Relaxed structures: F-43m LiZnN(110) on F-43m CdS(110)

3 cells of LiZnN(110) on 2 of CdS(110), with [1-1-2] along [001]; the film is strained by −1.5% and −1.5% in the plane and +1.0% along its normal. The learned potential PET-MAD placed the film on the substrate, for up to three pairs of terminations. DFT then relaxed up to 6 Å on each side of the interface, with the rest of the substrate held and the rest of the film rigid, and the same atoms of each slab alone.

The interface (22 Cd, 39 Li, 39 N, 22 S and 39 Zn atoms), relaxed in r2SCAN+rVV10:
161
Lattice="0 5.862 0 -8.2902 0 0 0 0 57.6" pbc="T T F"
S -6.21 1.59 6.729
S -2.065 1.59 6.729
Cd -8.283 0.443 7.378
Cd -4.138 0.443 7.378
Cd -6.213 2.965 8.826
Cd -2.067 2.965 8.826
S -8.285 4.418 8.995
S -4.14 4.418 8.995
S -6.214 1.511 10.966
S -2.069 1.511 10.966
Cd -8.287 0.048 11.06
Cd -4.142 0.048 11.06
Cd -6.218 2.931 13.071
Cd -2.072 2.931 13.071
S -4.145 4.396 13.071
S 0 4.396 13.071
Cd -4.145 0 15.143
Cd 0 0 15.143
S -6.218 1.466 15.143
S -2.072 1.466 15.143
Cd -6.218 2.931 17.216
Cd -2.072 2.931 17.216
S -4.145 4.396 17.216
S 0 4.396 17.216
Cd -4.145 0 19.288
Cd 0 0 19.288
S -6.218 1.466 19.288
S -2.072 1.466 19.288
Cd -6.218 2.931 21.361
Cd -2.072 2.931 21.361
S -4.145 4.396 21.361
S 0 4.396 21.361
S -2.035 1.344 23.333
Cd -4.221 0.054 23.436
S -6.278 1.496 23.407
Cd -8.23 5.753 23.509
Cd -2.002 2.965 25.208
S -4.125 4.29 25.373
Cd -6.274 2.928 25.54
S -0.033 4.454 25.697
S -5.907 0.927 27.06
Cd -0.044 0.666 27.505
S -2.349 1.799 27.457
Cd -3.525 5.372 27.539
Li -4.69 2.52 28.254
Li -6.279 0.913 29.487
Li -0.954 4.939 29.664
N -2.943 5.097 29.694
N -0.184 0.958 29.776
Zn -2.243 1.181 29.79
N -5.763 2.935 29.809
Zn -7.684 2.762 29.935
Zn -4.795 4.568 29.971
Zn -2.339 3.872 31.314
Zn -7.727 0.004 31.402
Zn -4.959 1.976 31.37
N -0.22 3.911 31.386
N -5.661 5.846 31.415
Li -3.595 0.081 31.481
N -2.917 1.963 31.514
Li -6.415 3.923 31.524
Li -0.895 1.952 31.565
Li -6.356 0.981 33.145
Li -0.883 4.862 33.102
Zn -2.234 0.958 33.225
N -0.153 0.966 33.173
Zn -7.758 2.918 33.213
N -5.698 2.933 33.183
Li -3.615 2.929 33.17
Zn -4.989 4.886 33.183
N -2.928 4.88 33.152
Zn -7.769 0.004 34.901
Li -3.623 0.003 34.901
Zn -5.005 1.958 34.901
N -2.929 1.953 34.902
Li -0.859 1.957 34.901
Li -6.386 3.911 34.901
Zn -2.242 3.913 34.901
N -0.166 3.907 34.902
N -5.693 5.861 34.902
Li -6.386 0.98 36.637
Zn -2.242 0.982 36.636
N -0.166 0.976 36.637
Zn -7.769 2.936 36.636
N -5.693 2.93 36.637
Li -3.623 2.934 36.637
Zn -5.005 4.889 36.636
N -2.929 4.884 36.637
Li -0.859 4.888 36.637
Zn -7.769 0.004 38.372
Li -3.623 0.003 38.372
Zn -5.005 1.958 38.372
N -2.929 1.953 38.373
Li -0.859 1.957 38.372
Li -6.386 3.911 38.372
Zn -2.242 3.913 38.372
N -0.166 3.907 38.373
N -5.693 5.861 38.373
Li -6.386 0.98 40.108
Zn -2.242 0.982 40.108
N -0.166 0.976 40.108
Zn -7.769 2.936 40.108
N -5.693 2.93 40.108
Li -3.623 2.934 40.108
Zn -5.005 4.889 40.108
N -2.929 4.884 40.108
Li -0.859 4.888 40.108
Zn -7.769 0.004 41.843
Li -3.623 0.003 41.843
Zn -5.005 1.958 41.843
N -2.929 1.953 41.844
Li -0.859 1.957 41.843
Li -6.386 3.911 41.843
Zn -2.242 3.913 41.843
N -0.166 3.907 41.844
N -5.693 5.861 41.844
Li -6.386 0.98 43.579
Zn -2.242 0.982 43.579
N -0.166 0.976 43.579
Zn -7.769 2.936 43.579
N -5.693 2.93 43.579
Li -3.623 2.934 43.579
Zn -5.005 4.889 43.579
N -2.929 4.884 43.579
Li -0.859 4.888 43.579
Zn -7.769 0.004 45.314
Li -3.623 0.003 45.314
Zn -5.005 1.958 45.314
N -2.929 1.953 45.315
Li -0.859 1.957 45.314
Li -6.386 3.911 45.314
Zn -2.242 3.913 45.314
N -0.166 3.907 45.315
N -5.693 5.861 45.315
Zn -2.231 0.966 47.007
N -0.164 0.973 47.029
Zn -7.758 2.92 47.007
N -5.691 2.928 47.029
Zn -4.994 4.874 47.007
N -2.927 4.882 47.029
Li -6.38 0.971 47.068
Li -3.617 2.925 47.068
Li -0.854 4.879 47.068
Li -3.646 0.035 48.671
Li -0.883 1.989 48.671
Li -6.41 3.943 48.671
N -5.697 0.003 48.783
N -2.934 1.957 48.783
N -0.17 3.911 48.783
Zn -7.78 0.017 48.856
Zn -5.017 1.971 48.856
Zn -2.254 3.925 48.856
Zn -2.136 0.831 50.273
Zn -7.663 2.785 50.273
Zn -4.899 4.739 50.273
N -0.184 0.999 50.466
N -5.711 2.953 50.466
N -2.947 4.907 50.466
Li -6.415 1.008 50.892
Li -3.652 2.962 50.892
Li -0.888 4.916 50.892

The strained slab of F-43m LiZnN(110) alone (39 Li, 39 N and 39 Zn atoms), relaxed in r2SCAN+rVV10:
117
Lattice="0 5.862 0 -8.2902 0 0 0 0 35.84" pbc="T T F"
Li -6.412 1.011 7.106
Li -3.647 2.964 7.11
Li -0.886 4.918 7.105
N -0.186 1 7.549
N -5.713 2.954 7.55
N -2.949 4.908 7.55
Zn -2.137 0.828 7.762
Zn -7.664 2.782 7.762
Zn -4.9 4.736 7.761
Zn -7.777 0.01 9.159
N -5.699 0.003 9.245
Zn -5.014 1.964 9.16
N -2.936 1.958 9.245
Zn -2.249 3.919 9.161
N -0.172 3.912 9.246
Li -3.65 0.036 9.356
Li -0.886 1.99 9.356
Li -6.412 3.944 9.357
Li -6.383 0.97 10.947
Li -3.619 2.925 10.946
Li -0.855 4.879 10.947
Zn -2.232 0.963 11.031
N -0.169 0.975 10.998
Zn -7.759 2.917 11.031
N -5.696 2.929 10.998
Zn -4.996 4.871 11.031
N -2.932 4.883 10.998
Zn -7.775 0.008 12.717
N -5.699 0.003 12.718
Li -3.628 0.006 12.717
Zn -5.011 1.962 12.717
N -2.935 1.957 12.718
Li -0.865 1.96 12.717
Li -6.392 3.914 12.717
Zn -2.248 3.916 12.717
N -0.172 3.911 12.718
Li -6.392 0.983 14.453
Zn -2.248 0.985 14.453
N -0.172 0.98 14.453
Zn -7.775 2.939 14.453
N -5.699 2.934 14.453
Li -3.628 2.937 14.453
Zn -5.011 4.893 14.453
N -2.935 4.888 14.453
Li -0.865 4.891 14.453
Zn -7.775 0.008 16.188
N -5.699 0.003 16.189
Li -3.628 0.006 16.188
Zn -5.011 1.962 16.188
N -2.935 1.957 16.189
Li -0.865 1.96 16.188
Li -6.392 3.914 16.188
Zn -2.248 3.916 16.188
N -0.172 3.911 16.189
Li -6.392 0.983 17.924
Zn -2.248 0.985 17.924
N -0.172 0.98 17.924
Zn -7.775 2.939 17.924
N -5.699 2.934 17.924
Li -3.628 2.937 17.924
Zn -5.011 4.893 17.924
N -2.935 4.888 17.924
Li -0.865 4.891 17.924
Zn -7.775 0.008 19.659
N -5.699 0.003 19.66
Li -3.628 0.006 19.659
Zn -5.011 1.962 19.659
N -2.935 1.957 19.66
Li -0.865 1.96 19.659
Li -6.392 3.914 19.659
Zn -2.248 3.916 19.659
N -0.172 3.911 19.66
Li -6.392 0.983 21.395
Zn -2.248 0.985 21.395
N -0.172 0.98 21.395
Zn -7.775 2.939 21.395
N -5.699 2.934 21.395
Li -3.628 2.937 21.395
Zn -5.011 4.893 21.395
N -2.935 4.888 21.395
Li -0.865 4.891 21.395
Zn -7.775 0.008 23.13
N -5.699 0.003 23.131
Li -3.628 0.006 23.13
Zn -5.011 1.962 23.13
N -2.935 1.957 23.131
Li -0.865 1.96 23.13
Li -6.392 3.914 23.13
Zn -2.248 3.916 23.13
N -0.172 3.911 23.131
Zn -2.236 0.969 24.823
N -0.17 0.977 24.845
Zn -7.763 2.923 24.823
N -5.696 2.931 24.845
Zn -5 4.877 24.823
N -2.933 4.885 24.845
Li -6.386 0.974 24.884
Li -3.623 2.928 24.884
Li -0.859 4.882 24.884
Li -3.652 0.038 26.487
Li -0.888 1.992 26.487
Li -6.415 3.946 26.487
N -5.703 0.007 26.599
N -2.939 1.961 26.599
N -0.176 3.915 26.599
Zn -7.786 0.021 26.672
Zn -5.023 1.975 26.672
Zn -2.259 3.929 26.672
Zn -2.142 0.835 28.089
Zn -7.668 2.789 28.089
Zn -4.905 4.743 28.089
N -0.19 1.003 28.282
N -5.716 2.957 28.282
N -2.953 4.911 28.282
Li -6.421 1.011 28.708
Li -3.657 2.965 28.708
Li -0.894 4.919 28.708
